Relaxed structures from a DFT study of Hf on Mo's site in free-standing monolayer 2H-MoS2

They can include metastable forms and reference structures, such as a clean host or a free molecule. Learned potentials proposed many of the starting structures, and made any amorphous part.

A slab (HfMo35S72), relaxed in rev-vdW-DF2:
108
Lattice="19.0201 0 0 -9.5101 16.4719 0 0 0 19" pbc="T T F"
S 3.172 1.831 7.944
S 6.348 1.833 7.933
S 9.511 1.833 7.931
S 12.673 1.833 7.933
S 15.849 1.831 7.944
S 0 1.953 7.931
S -1.6 4.634 7.933
S 1.601 4.634 7.933
S 4.761 4.581 7.933
S 7.928 4.577 7.931
S 11.093 4.577 7.931
S 14.259 4.581 7.933
S -3.173 7.338 7.927
S 0 7.347 7.926
S 3.174 7.338 7.927
S 6.342 7.32 7.931
S 9.51 7.318 7.931
S 12.679 7.32 7.931
S -4.742 10.055 7.927
S -1.58 10.069 7.928
S 1.581 10.069 7.928
S 4.743 10.055 7.927
S 7.924 10.059 7.933
S 11.097 10.059 7.933
S -6.296 12.769 7.933
S -3.147 12.799 7.927
S 0 12.807 7.928
S 3.148 12.799 7.927
S 6.297 12.769 7.933
S 9.51 12.81 7.944
S -7.818 15.495 7.931
S -4.697 15.541 7.933
S 4.697 15.541 7.933
S 7.819 15.495 7.933
S -1.568 15.552 7.927
S 1.569 15.552 7.927
Hf 0.002 0.001 9.5
Mo 6.373 -0.001 9.5
Mo 9.51 0 9.5
Mo 12.648 -0.001 9.5
Mo 4.758 2.747 9.5
Mo 7.929 2.748 9.5
Mo 11.092 2.748 9.5
Mo 14.262 2.747 9.5
Mo -1.601 2.819 9.5
Mo 1.602 2.818 9.5
Mo -3.185 5.52 9.5
Mo 0.001 5.531 9.5
Mo 3.186 5.52 9.5
Mo 6.345 5.493 9.5
Mo 9.51 5.491 9.5
Mo 12.676 5.493 9.5
Mo -4.754 8.236 9.5
Mo -1.585 8.248 9.5
Mo 1.586 8.248 9.5
Mo 4.755 8.236 9.5
Mo 7.926 8.232 9.5
Mo 11.095 8.232 9.5
Mo -6.322 10.954 9.5
Mo -3.16 10.975 9.5
Mo 0 10.982 9.5
Mo 3.16 10.975 9.5
Mo 6.323 10.954 9.5
Mo 9.51 10.978 9.5
Mo -7.869 13.676 9.5
Mo -4.72 13.707 9.5
Mo -1.574 13.722 9.5
Mo 1.575 13.721 9.5
Mo 4.72 13.706 9.5
Mo 7.869 13.676 9.5
Mo -6.268 16.45 9.5
Mo 6.269 16.449 9.5
S 3.172 1.831 11.056
S 6.348 1.833 11.067
S 9.51 1.833 11.069
S 12.673 1.833 11.067
S 15.849 1.831 11.056
S 0.001 1.954 11.069
S -1.6 4.634 11.067
S 1.601 4.634 11.067
S 4.761 4.581 11.067
S 7.928 4.577 11.069
S 11.093 4.577 11.069
S 14.259 4.581 11.067
S -3.173 7.338 11.072
S 0.001 7.347 11.073
S 3.174 7.338 11.073
S 6.342 7.32 11.069
S 9.51 7.318 11.069
S 12.679 7.32 11.069
S -4.742 10.055 11.073
S -1.58 10.069 11.072
S 1.581 10.069 11.072
S 4.742 10.055 11.073
S 7.924 10.059 11.068
S 11.097 10.059 11.067
S -6.296 12.769 11.067
S -3.147 12.799 11.073
S 0 12.807 11.072
S 3.148 12.799 11.074
S 6.297 12.769 11.067
S 9.51 12.81 11.056
S -7.818 15.495 11.069
S -4.696 15.541 11.067
S 4.697 15.541 11.067
S 7.819 15.495 11.068
S -1.568 15.552 11.073
S 1.569 15.552 11.073

A slab (HfMo80S162), relaxed in r2SCAN+rVV10:
243
Lattice="28.5506 0 0 -14.2753 24.7256 0 0 0 19" pbc="T T F"
S 6.359 1.834 7.946
S 9.527 1.833 7.943
S 12.693 1.833 7.942
S 15.858 1.833 7.942
S 19.024 1.833 7.943
S 22.193 1.834 7.946
S -0.001 1.956 7.942
S -1.602 4.646 7.947
S 1.603 4.642 7.948
S 4.768 4.59 7.946
S 7.938 4.583 7.943
S 11.107 4.581 7.942
S 14.275 4.581 7.942
S 17.444 4.581 7.942
S 20.613 4.583 7.944
S 23.783 4.589 7.946
S 6.351 7.334 7.943
S 9.521 7.328 7.942
S 12.691 7.327 7.942
S 15.86 7.327 7.942
S 19.03 7.328 7.943
S 22.2 7.334 7.943
S -3.182 7.357 7.942
S 0.001 7.365 7.941
S 3.182 7.357 7.941
S -4.763 10.086 7.941
S -1.588 10.092 7.941
S 1.589 10.093 7.941
S 4.763 10.086 7.941
S 7.934 10.076 7.942
S 11.105 10.073 7.942
S 14.275 10.072 7.942
S 17.446 10.072 7.942
S 20.617 10.075 7.942
S -6.343 12.821 7.941
S -3.172 12.827 7.941
S 0 12.829 7.941
S 3.172 12.827 7.941
S 6.344 12.821 7.941
S 9.517 12.817 7.942
S 12.689 12.816 7.942
S 15.862 12.816 7.942
S 19.034 12.817 7.942
S -7.922 15.558 7.941
S -4.753 15.565 7.941
S -1.584 15.569 7.94
S 1.584 15.569 7.94
S 4.753 15.565 7.941
S 7.922 15.558 7.941
S 11.1 15.559 7.943
S 14.275 15.56 7.943
S 17.451 15.559 7.943
S -9.495 18.291 7.941
S -6.329 18.304 7.941
S -3.164 18.311 7.94
S 0 18.313 7.94
S 3.165 18.311 7.94
S 6.329 18.304 7.941
S 9.495 18.291 7.941
S 12.685 18.302 7.946
S 15.866 18.302 7.945
S -11.053 21.015 7.946
S -7.897 21.044 7.94
S 7.896 21.043 7.941
S 11.053 21.015 7.946
S -4.74 21.055 7.941
S -1.58 21.059 7.94
S 1.581 21.059 7.941
S 4.741 21.055 7.941
S -12.582 23.747 7.942
S 12.582 23.748 7.945
S -9.454 23.793 7.947
S -6.313 23.803 7.941
S -3.159 23.808 7.941
S 0 23.809 7.941
S 3.159 23.808 7.941
S 6.312 23.803 7.941
S 9.45 23.79 7.946
S 3.178 1.835 7.956
S 25.376 1.834 7.96
S 14.275 21.059 7.959
Hf 0.004 0.002 9.501
Mo 9.537 -0.001 9.499
Mo 12.695 0 9.498
Mo 15.856 0 9.498
Mo 19.014 -0.001 9.499
Mo 11.109 2.75 9.498
Mo 14.275 2.749 9.498
Mo 17.442 2.75 9.499
Mo -1.601 2.829 9.501
Mo 1.607 2.821 9.501
Mo 4.766 2.752 9.5
Mo 7.942 2.751 9.499
Mo 20.609 2.751 9.5
Mo 23.786 2.752 9.501
Mo -3.191 5.533 9.5
Mo 0.001 5.544 9.5
Mo 3.191 5.534 9.5
Mo 6.354 5.503 9.499
Mo 9.523 5.498 9.499
Mo 12.691 5.497 9.498
Mo 15.86 5.496 9.498
Mo 19.028 5.498 9.499
Mo 22.198 5.502 9.5
Mo 7.936 8.246 9.499
Mo 11.106 8.243 9.498
Mo 14.275 8.242 9.498
Mo 17.445 8.243 9.498
Mo 20.615 8.246 9.499
Mo -4.767 8.26 9.499
Mo -1.59 8.269 9.499
Mo 1.591 8.269 9.499
Mo 4.767 8.26 9.499
Mo -6.348 10.994 9.498
Mo -3.175 11.001 9.498
Mo 0 11.004 9.498
Mo 3.176 11.001 9.498
Mo 6.348 10.994 9.498
Mo 9.519 10.988 9.498
Mo 12.69 10.987 9.498
Mo 15.861 10.987 9.498
Mo 19.032 10.988 9.498
Mo -7.928 13.731 9.498
Mo -4.757 13.737 9.498
Mo -1.586 13.741 9.498
Mo 1.586 13.741 9.498
Mo 4.757 13.737 9.498
Mo 7.928 13.731 9.498
Mo 11.102 13.73 9.498
Mo 14.275 13.73 9.499
Mo 17.449 13.73 9.498
Mo -9.506 16.467 9.499
Mo -6.336 16.476 9.498
Mo -3.168 16.482 9.498
Mo 0 16.484 9.498
Mo 3.168 16.482 9.498
Mo 6.336 16.475 9.498
Mo 9.506 16.467 9.499
Mo 12.687 16.472 9.499
Mo 15.864 16.473 9.499
Mo -11.079 19.196 9.499
Mo -7.909 19.214 9.499
Mo -4.746 19.224 9.498
Mo -1.582 19.228 9.498
Mo 1.582 19.228 9.498
Mo 4.746 19.224 9.498
Mo 7.909 19.213 9.499
Mo 11.078 19.196 9.5
Mo 14.276 19.223 9.5
Mo -12.626 21.924 9.5
Mo 12.626 21.922 9.501
Mo -9.473 21.954 9.5
Mo -6.319 21.969 9.499
Mo -3.16 21.975 9.498
Mo 0 21.977 9.498
Mo 3.161 21.975 9.498
Mo 6.319 21.969 9.499
Mo 9.473 21.953 9.5
Mo -11.029 24.706 9.5
Mo -7.888 24.722 9.499
Mo 7.888 24.722 9.5
Mo 11.023 24.699 9.501
S 3.179 1.835 11.045
S 25.375 1.834 11.042
S 14.276 21.059 11.041
S 6.36 1.834 11.053
S 9.527 1.833 11.054
S 12.693 1.833 11.055
S 15.858 1.833 11.055
S 19.023 1.833 11.055
S 22.192 1.834 11.054
S -0.001 1.957 11.06
S -1.602 4.647 11.054
S 1.604 4.643 11.053
S 4.768 4.59 11.053
S 7.939 4.583 11.055
S 11.107 4.581 11.055
S 14.275 4.581 11.055
S 17.443 4.581 11.055
S 20.612 4.583 11.055
S 23.783 4.59 11.054
S 6.351 7.334 11.055
S 9.521 7.329 11.055
S 12.691 7.327 11.055
S 15.86 7.327 11.055
S 19.03 7.329 11.055
S 22.2 7.334 11.055
S -3.182 7.358 11.058
S 0.001 7.366 11.058
S 3.183 7.358 11.058
S -4.763 10.086 11.056
S -1.588 10.093 11.056
S 1.589 10.094 11.056
S 4.763 10.086 11.056
S 7.934 10.076 11.055
S 11.105 10.073 11.055
S 14.275 10.072 11.054
S 17.446 10.073 11.055
S 20.617 10.076 11.055
S -6.343 12.821 11.055
S -3.172 12.828 11.055
S 0 12.83 11.055
S 3.172 12.828 11.055
S 6.344 12.821 11.055
S 9.517 12.817 11.055
S 12.689 12.816 11.055
S 15.862 12.816 11.055
S 19.034 12.817 11.054
S -7.922 15.558 11.056
S -4.752 15.565 11.055
S -1.584 15.569 11.055
S 1.584 15.569 11.055
S 4.753 15.565 11.055
S 7.922 15.557 11.056
S 11.099 15.558 11.055
S 14.276 15.559 11.054
S 17.452 15.559 11.054
S -9.494 18.291 11.057
S -6.328 18.304 11.056
S -3.164 18.311 11.055
S 0 18.313 11.055
S 3.164 18.311 11.055
S 6.328 18.303 11.056
S 9.494 18.29 11.057
S 12.685 18.302 11.053
S 15.866 18.302 11.053
S -11.052 21.015 11.053
S -7.896 21.043 11.057
S 7.895 21.042 11.058
S 11.052 21.014 11.055
S -4.74 21.055 11.056
S -1.58 21.059 11.055
S 1.58 21.059 11.055
S 4.74 21.054 11.056
S -12.581 23.746 11.059
S 12.581 23.747 11.057
S -9.453 23.793 11.053
S -6.312 23.803 11.057
S -3.159 23.808 11.056
S 0 23.809 11.055
S 3.158 23.807 11.056
S 6.311 23.803 11.057
S 9.449 23.79 11.055

A slab (HfMo35S72, charge -1, net moment 1 μB), relaxed in rev-vdW-DF2:
108
Lattice="19.0201 0 0 -9.5101 16.4719 0 0 0 19" pbc="T T F"
S 3.171 1.829 7.942
S 6.345 1.83 7.933
S 9.51 1.83 7.932
S 12.676 1.83 7.933
S 15.852 1.829 7.945
S 0 1.939 7.915
S -1.596 4.622 7.93
S 1.596 4.62 7.931
S 4.757 4.579 7.933
S 7.926 4.576 7.932
S 11.094 4.576 7.933
S 14.263 4.579 7.933
S -3.171 7.335 7.929
S 0 7.341 7.928
S 3.171 7.334 7.928
S 6.34 7.321 7.932
S 9.51 7.32 7.932
S 12.68 7.321 7.932
S -4.743 10.058 7.928
S -1.581 10.068 7.928
S 1.581 10.068 7.928
S 4.744 10.058 7.929
S 7.922 10.062 7.934
S 11.097 10.062 7.934
S -6.306 12.78 7.93
S -3.152 12.801 7.928
S 0.001 12.807 7.928
S 3.153 12.801 7.928
S 6.308 12.78 7.931
S 9.511 12.811 7.943
S -7.831 15.502 7.914
S -4.711 15.543 7.93
S 4.71 15.543 7.93
S 7.831 15.503 7.915
S -1.572 15.551 7.928
S 1.573 15.551 7.929
Hf 0.002 -0.002 9.501
Mo 4.758 2.747 9.5
Mo 7.928 2.746 9.5
Mo 11.093 2.746 9.5
Mo 14.263 2.747 9.5
Mo -1.599 2.808 9.5
Mo 1.601 2.804 9.5
Mo -3.178 5.515 9.5
Mo 0 5.523 9.5
Mo 3.178 5.515 9.5
Mo 6.342 5.492 9.5
Mo 9.51 5.491 9.5
Mo 12.679 5.492 9.5
Mo -4.752 8.237 9.5
Mo -1.584 8.246 9.5
Mo 1.585 8.246 9.5
Mo 4.752 8.237 9.5
Mo 7.925 8.234 9.5
Mo 11.096 8.233 9.5
Mo -6.322 10.962 9.5
Mo -3.16 10.976 9.5
Mo 0 10.981 9.499
Mo 3.161 10.976 9.5
Mo 6.322 10.962 9.5
Mo 9.51 10.978 9.5
Mo -7.88 13.682 9.5
Mo -4.726 13.71 9.5
Mo -1.575 13.721 9.499
Mo 1.577 13.721 9.5
Mo 4.727 13.71 9.5
Mo 7.882 13.683 9.5
Mo -6.279 16.455 9.5
Mo -3.144 16.466 9.5
Mo 0 16.469 9.5
Mo 3.145 16.467 9.5
Mo 6.279 16.452 9.501
S 3.171 1.83 11.057
S 6.345 1.83 11.066
S 9.51 1.83 11.067
S 12.676 1.83 11.066
S 15.851 1.83 11.056
S 0 1.939 11.085
S -1.595 4.622 11.069
S 1.596 4.62 11.069
S 4.757 4.579 11.066
S 7.926 4.576 11.067
S 11.094 4.576 11.067
S 14.263 4.579 11.066
S -3.171 7.335 11.071
S 0.001 7.341 11.071
S 3.171 7.334 11.071
S 6.34 7.32 11.067
S 9.51 7.32 11.067
S 12.68 7.321 11.067
S -4.743 10.058 11.071
S -1.58 10.068 11.071
S 1.581 10.068 11.071
S 4.744 10.058 11.071
S 7.922 10.062 11.066
S 11.098 10.062 11.066
S -6.306 12.78 11.069
S -3.152 12.801 11.071
S 0.001 12.807 11.071
S 3.153 12.801 11.071
S 6.307 12.78 11.069
S 9.511 12.81 11.058
S -7.83 15.502 11.086
S -4.71 15.543 11.069
S 4.71 15.543 11.07
S 7.831 15.503 11.086
S -1.572 15.551 11.071
S 1.573 15.551 11.071

A slab (HfMo80S162, charge -1, net moment 1 μB), relaxed in r2SCAN+rVV10:
243
Lattice="28.5506 0 0 -14.2753 24.7256 0 0 0 19" pbc="T T F"
S 6.353 1.831 7.946
S 9.523 1.831 7.944
S 12.691 1.831 7.944
S 15.859 1.831 7.944
S 19.028 1.831 7.944
S 22.198 1.831 7.946
S 0 1.943 7.928
S -1.598 4.632 7.943
S 1.598 4.63 7.944
S 4.762 4.586 7.946
S 7.934 4.58 7.945
S 11.105 4.579 7.944
S 14.275 4.579 7.944
S 17.446 4.579 7.944
S 20.617 4.581 7.945
S 23.789 4.586 7.946
S 6.347 7.332 7.944
S 9.518 7.327 7.944
S 12.69 7.326 7.944
S 15.861 7.326 7.944
S 19.033 7.327 7.944
S 22.204 7.332 7.944
S -3.178 7.352 7.942
S 0 7.357 7.941
S 3.178 7.351 7.942
S -4.76 10.084 7.943
S -1.588 10.09 7.943
S 1.588 10.09 7.943
S 4.76 10.084 7.943
S 7.931 10.075 7.944
S 11.103 10.073 7.944
S 14.275 10.073 7.944
S 17.447 10.073 7.944
S 20.619 10.075 7.944
S -6.342 12.822 7.943
S -3.171 12.827 7.943
S 0 12.829 7.943
S 3.171 12.827 7.943
S 6.342 12.822 7.943
S 9.515 12.819 7.944
S 12.689 12.819 7.944
S 15.862 12.819 7.944
S 19.035 12.819 7.944
S -7.923 15.561 7.943
S -4.753 15.566 7.943
S -1.584 15.569 7.943
S 1.584 15.569 7.943
S 4.753 15.566 7.943
S 7.922 15.561 7.943
S 11.099 15.563 7.945
S 14.275 15.565 7.945
S 17.451 15.563 7.944
S -9.497 18.298 7.942
S -6.33 18.306 7.942
S -3.165 18.311 7.943
S 0 18.313 7.943
S 3.165 18.311 7.943
S 6.33 18.307 7.942
S 9.498 18.298 7.942
S 12.684 18.308 7.946
S 15.866 18.308 7.946
S -11.064 21.027 7.943
S -7.903 21.047 7.941
S 7.904 21.047 7.942
S 11.065 21.027 7.944
S -4.743 21.054 7.942
S -1.581 21.058 7.943
S 1.581 21.058 7.943
S 4.744 21.056 7.943
S -12.592 23.754 7.927
S -9.466 23.793 7.943
S -6.319 23.802 7.942
S -3.162 23.806 7.943
S 0 23.807 7.943
S 3.162 23.806 7.943
S 6.32 23.802 7.942
S 9.466 23.793 7.943
S 12.593 23.754 7.929
S 3.175 1.832 7.955
S 25.378 1.832 7.958
S 14.276 21.06 7.956
Hf 0.002 -0.002 9.501
Mo 12.694 -0.002 9.5
Mo 15.857 -0.002 9.5
Mo 7.938 2.748 9.5
Mo 11.107 2.747 9.5
Mo 14.275 2.747 9.5
Mo 17.444 2.747 9.5
Mo 20.613 2.748 9.5
Mo -1.601 2.815 9.5
Mo 1.603 2.811 9.5
Mo 4.764 2.75 9.5
Mo 23.787 2.751 9.5
Mo -3.183 5.528 9.5
Mo 0 5.536 9.5
Mo 3.183 5.528 9.5
Mo 6.349 5.5 9.5
Mo 9.52 5.496 9.5
Mo 12.69 5.495 9.5
Mo 15.861 5.495 9.5
Mo 19.031 5.496 9.5
Mo 22.202 5.5 9.5
Mo 7.933 8.245 9.5
Mo 11.104 8.242 9.5
Mo 14.275 8.242 9.5
Mo 17.447 8.242 9.5
Mo 20.618 8.245 9.5
Mo -4.764 8.257 9.5
Mo -1.588 8.265 9.5
Mo 1.589 8.265 9.5
Mo 4.764 8.257 9.5
Mo -6.345 10.994 9.5
Mo -3.173 11 9.5
Mo 0 11.002 9.5
Mo 3.173 11 9.5
Mo 6.345 10.994 9.5
Mo 9.517 10.989 9.5
Mo 12.689 10.988 9.5
Mo 15.862 10.988 9.5
Mo 19.034 10.989 9.5
Mo -7.927 13.733 9.5
Mo -4.756 13.738 9.5
Mo -1.585 13.741 9.5
Mo 1.585 13.741 9.5
Mo 4.756 13.738 9.5
Mo 7.927 13.733 9.5
Mo 11.101 13.733 9.5
Mo 14.275 13.733 9.5
Mo 17.45 13.733 9.5
Mo -9.506 16.473 9.5
Mo -6.336 16.477 9.5
Mo -3.168 16.482 9.5
Mo 0 16.484 9.5
Mo 3.168 16.482 9.5
Mo 6.336 16.477 9.5
Mo 9.506 16.472 9.5
Mo 12.686 16.477 9.5
Mo 15.864 16.477 9.5
Mo -11.079 19.205 9.5
Mo -7.911 19.217 9.5
Mo -4.747 19.224 9.5
Mo -1.582 19.228 9.5
Mo 1.582 19.228 9.5
Mo 4.747 19.224 9.5
Mo 7.912 19.217 9.5
Mo 11.079 19.205 9.5
Mo 14.275 19.224 9.5
Mo -12.641 21.93 9.5
Mo 12.643 21.932 9.5
Mo -9.481 21.957 9.5
Mo -6.322 21.969 9.5
Mo -3.162 21.974 9.5
Mo 0 21.975 9.5
Mo 3.162 21.974 9.5
Mo 6.324 21.969 9.5
Mo 9.481 21.957 9.5
Mo -11.038 24.708 9.5
Mo -7.896 24.717 9.5
Mo -4.743 24.721 9.5
Mo 4.743 24.723 9.5
Mo 7.897 24.718 9.5
Mo 11.037 24.705 9.501
S 3.175 1.832 11.044
S 25.378 1.832 11.043
S 14.276 21.059 11.045
S 6.353 1.83 11.053
S 9.523 1.831 11.055
S 12.691 1.831 11.055
S 15.859 1.831 11.055
S 19.028 1.831 11.055
S 22.198 1.831 11.054
S 0 1.944 11.071
S -1.598 4.632 11.056
S 1.598 4.63 11.056
S 4.762 4.586 11.053
S 7.934 4.58 11.054
S 11.105 4.579 11.055
S 14.275 4.579 11.055
S 17.446 4.579 11.055
S 20.617 4.581 11.054
S 23.788 4.586 11.053
S 6.347 7.332 11.055
S 9.518 7.327 11.055
S 12.69 7.326 11.055
S 15.861 7.326 11.055
S 19.033 7.327 11.055
S 22.204 7.332 11.055
S -3.178 7.352 11.057
S 0 7.357 11.058
S 3.178 7.351 11.057
S -4.76 10.084 11.056
S -1.588 10.09 11.056
S 1.588 10.09 11.056
S 4.76 10.084 11.056
S 7.931 10.075 11.055
S 11.103 10.073 11.055
S 14.275 10.073 11.055
S 17.447 10.073 11.055
S 20.619 10.075 11.055
S -6.342 12.822 11.056
S -3.171 12.827 11.056
S 0 12.829 11.057
S 3.171 12.827 11.056
S 6.342 12.822 11.056
S 9.515 12.819 11.055
S 12.689 12.819 11.055
S 15.862 12.819 11.055
S 19.035 12.819 11.055
S -7.923 15.561 11.056
S -4.753 15.566 11.056
S -1.584 15.569 11.057
S 1.584 15.569 11.057
S 4.753 15.566 11.056
S 7.922 15.561 11.056
S 11.099 15.563 11.055
S 14.275 15.564 11.055
S 17.451 15.563 11.055
S -9.497 18.298 11.057
S -6.33 18.307 11.057
S -3.165 18.311 11.057
S 0 18.313 11.057
S 3.165 18.311 11.057
S 6.33 18.307 11.057
S 9.497 18.297 11.058
S 12.684 18.308 11.053
S 15.867 18.308 11.053
S -11.063 21.027 11.056
S -7.903 21.047 11.058
S 7.904 21.047 11.058
S 11.065 21.027 11.056
S -4.743 21.054 11.057
S -1.581 21.058 11.056
S 1.581 21.058 11.056
S 4.744 21.056 11.056
S -12.591 23.753 11.073
S -9.466 23.794 11.056
S -6.319 23.802 11.057
S -3.162 23.806 11.056
S 0 23.807 11.056
S 3.162 23.806 11.056
S 6.32 23.802 11.057
S 9.465 23.793 11.057
S 12.592 23.754 11.072

A slab (HfMo35S72, charge -2), relaxed in rev-vdW-DF2:
108
Lattice="19.0201 0 0 -9.5101 16.4719 0 0 0 19" pbc="T T F"
S 3.168 1.829 7.945
S 6.341 1.827 7.936
S 9.51 1.828 7.933
S 12.679 1.827 7.934
S 15.854 1.83 7.943
S 0 1.921 7.897
S -1.589 4.608 7.929
S 1.59 4.606 7.931
S 4.752 4.578 7.937
S 7.924 4.575 7.936
S 11.096 4.576 7.935
S 14.268 4.579 7.935
S -3.167 7.332 7.931
S 0 7.335 7.931
S 3.168 7.331 7.932
S 6.337 7.322 7.936
S 9.51 7.322 7.935
S 12.683 7.323 7.934
S -4.744 10.063 7.93
S -1.581 10.068 7.93
S 1.581 10.068 7.93
S 4.744 10.062 7.931
S 7.921 10.067 7.936
S 11.099 10.067 7.935
S -6.316 12.792 7.929
S -3.157 12.804 7.93
S 0 12.806 7.929
S 3.157 12.803 7.929
S 6.316 12.791 7.928
S 9.51 12.815 7.943
S -7.845 15.512 7.896
S -4.725 15.546 7.928
S -1.577 15.549 7.93
S 1.576 15.549 7.929
S 4.726 15.546 7.926
S 7.847 15.512 7.895
Hf 0 0 9.5
Mo 4.757 2.746 9.502
Mo 7.927 2.743 9.501
Mo 11.094 2.743 9.499
Mo 14.263 2.747 9.499
Mo -1.598 2.795 9.501
Mo 1.598 2.793 9.502
Mo -3.17 5.512 9.501
Mo 0 5.516 9.502
Mo 3.17 5.511 9.503
Mo 6.339 5.492 9.502
Mo 9.51 5.491 9.501
Mo 12.682 5.493 9.5
Mo -4.75 8.24 9.501
Mo -1.583 8.246 9.502
Mo 1.583 8.246 9.502
Mo 4.749 8.239 9.502
Mo 7.923 8.236 9.501
Mo 11.097 8.237 9.501
Mo -6.322 10.971 9.5
Mo -3.16 10.978 9.5
Mo 0 10.981 9.501
Mo 3.161 10.978 9.5
Mo 6.322 10.971 9.5
Mo 9.51 10.98 9.5
Mo -7.89 13.691 9.5
Mo -4.733 13.714 9.5
Mo -1.577 13.72 9.5
Mo 1.577 13.72 9.499
Mo 4.733 13.715 9.499
Mo 7.89 13.691 9.499
Mo -6.289 16.459 9.501
Mo -3.151 16.461 9.5
Mo 0 16.466 9.499
Mo 3.152 16.462 9.498
Mo 6.291 16.459 9.498
S 3.168 1.828 11.058
S 6.342 1.826 11.066
S 9.511 1.827 11.066
S 12.68 1.826 11.064
S 15.853 1.828 11.054
S -0.001 1.919 11.105
S -1.59 4.607 11.073
S 1.59 4.606 11.073
S 4.753 4.578 11.067
S 7.925 4.574 11.067
S 11.097 4.575 11.066
S 14.268 4.578 11.065
S -3.168 7.332 11.071
S 0 7.336 11.072
S 3.168 7.332 11.073
S 6.338 7.322 11.068
S 9.51 7.322 11.067
S 12.682 7.323 11.067
S -4.745 10.063 11.071
S -1.581 10.069 11.072
S 1.581 10.069 11.072
S 4.745 10.064 11.071
S 7.921 10.068 11.066
S 11.098 10.068 11.066
S -6.316 12.792 11.071
S -3.157 12.804 11.07
S 0.001 12.807 11.071
S 3.158 12.805 11.07
S 6.316 12.793 11.07
S 9.51 12.815 11.057
S -7.846 15.511 11.104
S -4.725 15.545 11.073
S -1.576 15.549 11.07
S 1.577 15.549 11.069
S 4.726 15.546 11.07
S 7.846 15.512 11.103
